Relaxed surfaces of NaGaSb3Bi (Pnma)

Miller indices refer to the conventional cell with roughly a = 10.2 Å, b = 4.2 Å, c = 17.1 Å. A slab's termination, or an adsorbate's site, needn't be the most stable one. Unless it was free, the lattice is the bulk crystal's, which may come from another functional.

A (001) slab (4 Bi, 4 Ga, 4 Na and 12 Sb atoms), relaxed in r2SCAN+rVV10 with the first 12 atoms held:
24
Lattice="4.2142 0 0 0 10.2337 0 0 0 31.3545" pbc="T T F"
Ga 3.161 8.222 12.161
Sb 1.054 6.734 12.842
Bi 3.161 0.437 13.422
Na 1.054 3.481 13.406
Na 3.161 6.752 15.395
Bi 1.054 9.797 15.379
Sb 3.161 3.499 15.959
Ga 1.054 2.012 16.641
Sb 1.054 6.637 18.067
Sb 3.161 4.727 18.521
Sb 3.161 9.843 18.829
Sb 1.054 1.521 19.283
Sb 1.054 1.451 7.353
Ga 3.161 2.561 8.442
Sb 3.161 8.6 9.48
Sb 1.054 0.25 10.002
Sb 1.054 5.582 10.254
Sb 3.161 3.702 10.812
Ga 1.054 7.204 20.7
Sb 3.161 8.706 21.446
Bi 1.054 4.64 21.765
Na 3.161 1.92 21.864
Na 1.054 7.245 23.747
Bi 3.161 4.681 23.919

A (103) slab (12 Bi, 12 Ga, 12 Na and 36 Sb atoms), relaxed in r2SCAN+rVV10 with the first 30 atoms held:
72
Lattice="4.2142 0 0 0 35.1412 0 0 0 29.6109" pbc="T T F"
Sb 1.054 32.842 11.741
Ga 3.161 34.474 11.87
Na 3.161 15.013 12.242
Na 1.054 11.187 12.389
Ga 1.054 26.868 12.762
Sb 3.161 28.5 12.89
Sb 3.161 4.926 13.352
Sb 3.161 23.705 13.506
Bi 1.054 17.665 13.738
Ga 1.054 20.418 13.827
Sb 1.054 6.816 13.885
Na 3.161 31.616 13.981
Bi 3.161 0.858 14.163
Sb 1.054 13.755 14.464
Sb 3.161 9.988 14.779
Sb 1.054 25.153 14.832
Sb 3.161 21.386 15.147
Bi 1.054 34.283 15.448
Na 1.054 3.526 15.63
Sb 3.161 28.325 15.725
Ga 3.161 14.723 15.784
Bi 3.161 17.476 15.873
Sb 1.054 11.437 16.105
Sb 1.054 30.215 16.259
Sb 1.054 6.642 16.72
Ga 3.161 8.273 16.849
Na 3.161 23.954 17.222
Na 1.054 20.128 17.368
Ga 1.054 0.667 17.741
Sb 3.161 2.299 17.87
Na 1.054 2.203 7.822
Sb 3.161 19.776 7.885
Sb 3.161 30.826 8.213
Sb 3.161 14.665 8.277
Ga 1.054 18.268 8.291
Bi 1.054 8.615 8.614
Bi 3.161 27.345 8.877
Sb 1.054 32.623 8.879
Ga 1.054 11.286 9.093
Sb 1.054 4.834 9.428
Sb 1.054 16.072 9.71
Na 3.161 23.192 9.689
Sb 3.161 1.075 9.86
Sb 3.161 12.51 10.138
Bi 1.054 25.737 10.258
Sb 3.161 19.433 10.744
Na 1.054 29.686 10.67
Ga 3.161 5.745 10.77
Bi 3.161 8.55 10.769
Sb 1.054 2.572 11.158
Sb 1.054 21.364 11.336
Sb 3.161 13.777 18.274
Sb 3.161 32.569 18.453
Bi 1.054 26.591 18.842
Ga 1.054 29.396 18.84
Na 3.161 5.455 18.941
Sb 1.054 15.708 18.867
Bi 3.161 9.405 19.353
Sb 1.054 22.632 19.473
Sb 1.054 34.066 19.751
Na 1.054 11.949 19.922
Sb 3.161 19.069 19.901
Sb 3.161 30.307 20.183
Ga 3.161 23.855 20.518
Sb 3.161 2.518 20.732
Bi 1.054 7.796 20.734
Bi 3.161 26.526 20.996
Ga 3.161 16.874 21.32
Sb 1.054 20.476 21.334
Sb 1.054 4.316 21.398
Sb 1.054 15.365 21.726
Na 3.161 32.938 21.788

A (001) slab (4 Bi, 4 Ga, 4 Na and 12 Sb atoms), relaxed in r2SCAN+rVV10 with the first 9 atoms held:
24
Lattice="4.2142 0 0 0 10.2337 0 0 0 30.4916" pbc="T T F"
Na 3.161 6.752 13.287
Bi 1.054 9.797 13.271
Sb 3.161 3.499 13.851
Ga 1.054 2.012 14.533
Sb 1.054 6.637 15.959
Sb 3.161 4.727 16.413
Sb 3.161 9.843 16.722
Sb 1.054 1.521 17.175
Ga 1.054 7.128 18.602
Sb 3.161 8.784 7.293
Sb 1.054 0.214 8.252
Sb 1.054 4.82 8.337
Sb 3.161 2.935 8.799
Ga 3.161 7.908 9.837
Sb 1.054 6.508 10.662
Bi 3.161 0.135 11.191
Na 1.054 3.248 11.372
Sb 3.161 8.605 19.259
Na 3.161 1.52 19.83
Bi 1.054 4.726 19.951
Na 1.054 8.565 21.706
Bi 3.161 5.47 21.971
Sb 1.054 1.335 22.569
Ga 3.161 2.801 22.627

A (001) slab (4 Bi, 4 Ga, 4 Na and 12 Sb atoms), relaxed in r2SCAN+rVV10 with the first 9 atoms held:
24
Lattice="4.2142 0 0 0 10.2337 0 0 0 30.4916" pbc="T T F"
Na 3.161 6.752 13.287
Bi 1.054 9.797 13.271
Sb 3.161 3.499 13.851
Ga 1.054 2.012 14.533
Sb 1.054 6.637 15.959
Sb 3.161 4.727 16.413
Sb 3.161 9.843 16.722
Sb 1.054 1.521 17.175
Ga 1.054 7.128 18.602
Sb 3.161 8.943 7.272
Sb 1.054 0.357 8.281
Sb 1.054 4.925 8.318
Sb 3.161 3.034 8.797
Ga 3.161 8.04 9.802
Sb 1.054 6.623 10.631
Bi 3.161 0.231 11.223
Na 1.054 3.347 11.365
Sb 3.161 8.608 19.261
Na 3.161 1.527 19.833
Bi 1.054 4.724 19.95
Na 1.054 8.563 21.709
Bi 3.161 5.469 21.972
Sb 1.054 1.336 22.574
Ga 3.161 2.803 22.634

A (101) slab (8 Bi, 8 Ga, 8 Na and 24 Sb atoms), relaxed in r2SCAN+rVV10:
48
Lattice="4.2142 0 0 0 19.9267 0 0 0 31.2257" pbc="T T F"
Sb 3.161 3.36 7.374
Na 3.161 16.854 8.202
Sb 1.054 19.277 8.213
Na 3.161 9.138 8.406
Ga 3.161 0.953 8.517
Sb 3.161 13.672 8.663
Sb 1.054 6.786 9.072
Sb 1.054 3.955 9.234
Sb 1.054 15.012 10.067
Bi 1.054 10.865 10.276
Ga 3.161 7.029 10.701
Bi 3.161 1.282 11.306
Bi 1.054 19.047 11.282
Ga 1.054 13.067 11.885
Bi 3.161 9.484 11.978
Sb 3.161 5.138 12.577
Sb 3.161 15.933 13.167
Sb 3.161 13.114 13.515
Na 1.054 2.749 13.656
Sb 1.054 6.512 13.978
Ga 1.054 18.982 14.208
Na 1.054 10.854 14.615
Sb 3.161 0.494 14.928
Sb 1.054 16.476 15.063
Sb 3.161 8.706 16.163
Sb 1.054 4.762 16.298
Na 3.161 14.328 16.611
Ga 3.161 6.2 17.018
Sb 3.161 18.67 17.248
Na 3.161 2.507 17.569
Sb 1.054 12.068 17.71
Sb 1.054 9.25 18.059
Sb 1.054 0.118 18.648
Bi 1.054 15.698 19.248
Ga 3.161 12.116 19.341
Bi 1.054 3.973 19.92
Bi 3.161 6.135 19.944
Ga 1.054 18.153 20.525
Bi 3.161 14.318 20.95
Sb 3.161 10.17 21.159
Sb 3.161 1.3 21.992
Sb 3.161 18.396 22.153
Sb 1.054 11.51 22.563
Ga 1.054 4.302 22.709
Na 1.054 16.044 22.82
Sb 3.161 5.906 23.013
Na 1.054 8.329 23.023
Sb 1.054 1.895 23.851

A (102) slab (8 Bi, 8 Ga, 8 Na and 24 Sb atoms), relaxed in r2SCAN+rVV10 with the first 18 atoms held:
48
Lattice="4.2142 0 0 0 26.6695 0 0 0 28.9583" pbc="T T F"
Ga 3.161 6.428 11.628
Bi 3.161 9.116 12.23
Sb 3.161 13.093 12.246
Sb 1.054 16.852 12.64
Na 3.161 23.36 13.011
Bi 3.161 0.963 14.008
Sb 3.161 5.111 13.971
Sb 3.161 19.802 14.11
Na 1.054 11.442 14.194
Sb 1.054 6.868 14.848
Na 3.161 15.228 14.764
Sb 1.054 21.559 14.987
Bi 1.054 25.706 14.95
Na 1.054 3.31 15.948
Sb 3.161 9.817 16.318
Sb 1.054 13.577 16.712
Bi 1.054 17.554 16.728
Ga 1.054 20.241 17.33
Bi 3.161 20.267 7.107
Sb 3.161 23.508 7.199
Na 1.054 3.453 8.087
Bi 1.054 18.468 8.226
Sb 1.054 25.144 8.245
Na 1.054 22.011 9.486
Sb 3.161 1.929 9.841
Bi 1.054 9.551 10.126
Sb 1.054 5.726 10.162
Ga 1.054 18.964 10.941
Ga 1.054 12.134 10.966
Sb 3.161 15.703 11.036
Sb 1.054 24.906 11.091
Sb 1.054 3.16 11.423
Sb 3.161 20.508 11.406
Ga 3.161 26.492 11.487
Ga 1.054 0.203 17.428
Sb 3.161 23.494 17.499
Sb 1.054 6.106 17.654
Ga 3.161 7.642 17.736
Sb 3.161 1.725 17.89
Sb 1.054 11.009 17.955
Ga 3.161 14.518 17.995
Bi 3.161 17.099 18.834
Sb 3.161 20.954 18.804
Sb 1.054 24.733 19.045
Na 3.161 4.33 19.716
Sb 3.161 1.138 20.719
Na 3.161 23.291 20.86
Sb 1.054 2.776 21.704

A (102) slab (8 Bi, 8 Ga, 8 Na and 24 Sb atoms), relaxed in r2SCAN+rVV10 with the first 18 atoms held:
48
Lattice="4.2142 0 0 0 26.6695 0 0 0 28.9583" pbc="T T F"
Ga 3.161 6.428 11.628
Bi 3.161 9.116 12.23
Sb 3.161 13.093 12.246
Sb 1.054 16.852 12.64
Na 3.161 23.36 13.011
Bi 3.161 0.963 14.008
Sb 3.161 5.111 13.971
Sb 3.161 19.802 14.11
Na 1.054 11.442 14.194
Sb 1.054 6.868 14.848
Na 3.161 15.228 14.764
Sb 1.054 21.559 14.987
Bi 1.054 25.706 14.95
Na 1.054 3.31 15.948
Sb 3.161 9.817 16.318
Sb 1.054 13.577 16.712
Bi 1.054 17.554 16.728
Ga 1.054 20.241 17.33
Bi 3.161 20.24 7.108
Sb 3.161 23.497 7.196
Na 1.054 3.457 8.079
Bi 1.054 18.439 8.224
Sb 1.054 25.137 8.237
Na 1.054 22.004 9.472
Sb 3.161 1.935 9.843
Bi 1.054 9.557 10.124
Sb 1.054 5.731 10.156
Ga 1.054 18.96 10.937
Ga 1.054 12.137 10.972
Sb 3.161 15.705 11.026
Sb 1.054 24.906 11.088
Sb 1.054 3.168 11.42
Sb 3.161 20.505 11.404
Ga 3.161 26.489 11.485
Ga 1.054 0.2 17.434
Sb 3.161 23.489 17.505
Sb 1.054 6.113 17.638
Ga 3.161 7.664 17.83
Sb 3.161 1.723 17.891
Sb 1.054 10.991 17.944
Ga 3.161 14.548 17.983
Bi 3.161 17.123 18.842
Sb 3.161 20.947 18.807
Sb 1.054 24.731 19.05
Na 3.161 4.359 19.682
Sb 3.161 1.181 20.732
Na 3.161 23.286 20.862
Sb 1.054 2.835 21.688
